Relaxed surfaces of CaHf7C4N4 (R3m)

Miller indices refer to the conventional cell with roughly a = 6.5 Å, c = 15.8 Å. A slab's termination, or an adsorbate's site, needn't be the most stable one. Unless it was free, the lattice is the bulk crystal's, which may come from another functional.

A (01-12) slab (8 C, 2 Ca, 14 Hf and 8 N atoms), relaxed in RPBE with the first 16 atoms held:
32
Lattice="6.6039 0 0 0 6.6023 0 0 0 22.1239" pbc="T T F"
Ca 6.555 0 6.015
C 1.693 1.718 6.317
N 4.88 1.72 6.341
Hf 3.319 3.301 6.345
C 1.693 4.884 6.317
N 4.88 4.883 6.341
Hf 3.272 0 6.421
Hf 0.05 3.301 6.445
C 3.301 3.301 8.545
C 3.303 0 8.606
Hf 1.676 1.658 8.584
Hf 4.926 1.66 8.633
N 0 3.301 8.607
Hf 1.676 4.944 8.584
Hf 4.926 4.942 8.633
N 0.001 0 8.695
Hf 3.342 0 10.925
Hf 6.597 0 10.904
Ca 3.258 3.301 10.948
Hf 6.557 3.301 10.933
N 1.592 1.591 11.012
C 4.999 1.605 10.981
N 1.592 5.012 11.012
C 4.999 4.997 10.981
Hf 1.63 1.652 13.159
Hf 4.96 1.654 13.175
Hf 4.96 4.949 13.175
Hf 1.63 4.95 13.159
C 0.01 0 13.313
N 3.291 0 13.257
C 0.005 3.301 13.287
N 3.281 3.301 13.392

A (01-12) slab (8 C, 2 Ca, 14 Hf and 8 N atoms), relaxed in RPBE with the first 16 atoms held:
32
Lattice="6.6039 0 0 0 6.6023 0 0 0 22.1239" pbc="T T F"
N 3.281 3.301 6.239
C 0.019 0 6.329
C 0.012 3.301 6.34
N 3.292 0 6.372
Hf 1.634 1.652 6.483
Hf 4.961 1.653 6.468
Hf 4.961 4.949 6.468
Hf 1.634 4.95 6.483
Ca 3.247 3.301 8.644
Hf 0.009 0 8.689
Hf 3.333 0 8.695
N 1.589 1.588 8.683
C 4.995 1.606 8.682
Hf 6.566 3.301 8.67
N 1.589 5.014 8.683
C 4.995 4.996 8.682
N 0 0 10.926
C 3.299 0 11.029
Hf 1.658 1.634 11.036
Hf 4.941 1.64 10.999
N 0.005 3.301 11.046
Hf 1.658 4.969 11.036
Hf 4.941 4.962 10.999
C 3.307 3.301 11.079
Hf 3.269 0 13.212
Hf 0.056 3.301 13.189
C 1.691 1.716 13.311
N 4.881 1.715 13.289
Hf 3.322 3.301 13.266
C 1.691 4.887 13.311
N 4.881 4.888 13.289
Ca 6.554 0 13.65

A (01-12) slab with C added as an adsorbate (9 C, 2 Ca, 14 Hf and 8 N atoms), relaxed in RPBE with the first 16 atoms held:
33
Lattice="0 6.6023 0 -6.6039 0 0 0 0 22.1239" pbc="T T F"
N -3.323 3.301 6.239
C -6.585 0 6.329
C -6.592 3.301 6.34
N -3.311 0 6.372
Hf -4.969 1.652 6.483
Hf -1.643 1.653 6.468
Hf -1.643 4.949 6.468
Hf -4.969 4.95 6.483
Ca -3.357 3.301 8.644
Hf -6.595 0 8.689
Hf -3.27 0 8.695
N -5.015 1.588 8.683
C -1.609 1.606 8.682
Hf -0.038 3.301 8.67
N -5.015 5.014 8.683
C -1.609 4.996 8.682
N -0.007 0.009 10.931
C -3.297 0.015 11.023
Hf -4.939 1.632 11.047
Hf -1.664 1.628 10.973
N -0.012 3.279 11.042
Hf -4.944 4.971 10.984
Hf -1.674 4.969 11.019
C -3.302 3.308 11.096
Hf -3.304 0.084 13.247
Hf -0.023 3.247 13.194
C -4.957 4.951 13.18
C -4.896 1.721 13.325
N -1.705 1.73 13.328
Hf -3.249 3.285 13.289
N -1.657 4.846 13.277
Ca -0.056 0.02 13.733
C -4.709 4.963 14.481

A (01-12) slab with C added as an adsorbate (9 C, 2 Ca, 14 Hf and 8 N atoms), relaxed in RPBE with the first 16 atoms held:
33
Lattice="0 6.6023 0 -6.6039 0 0 0 0 22.1239" pbc="T T F"
Ca -0.049 0 6.015
C -4.911 1.718 6.317
N -1.724 1.72 6.341
Hf -3.285 3.301 6.345
C -4.911 4.884 6.317
N -1.724 4.883 6.341
Hf -3.331 0 6.421
Hf -6.554 3.301 6.445
C -3.303 3.301 8.545
C -3.301 0 8.606
Hf -4.928 1.658 8.584
Hf -1.678 1.66 8.633
N 0 3.301 8.607
Hf -4.928 4.944 8.584
Hf -1.678 4.942 8.633
N -6.603 0 8.695
Hf -3.261 0 10.927
Hf -0.009 0 10.909
Hf -0.043 3.301 10.931
N -4.999 1.575 10.994
C -1.62 1.595 10.965
Ca -3.347 3.301 10.958
N -4.999 5.027 10.994
C -1.62 5.007 10.965
C -0.007 3.301 13.064
N -3.325 0 13.248
Hf -4.958 1.622 13.186
Hf -1.671 1.631 13.203
Hf -4.959 4.98 13.187
Hf -1.671 4.972 13.203
C -6.598 0 13.294
N -3.334 3.301 13.375
C -0.017 3.303 14.41
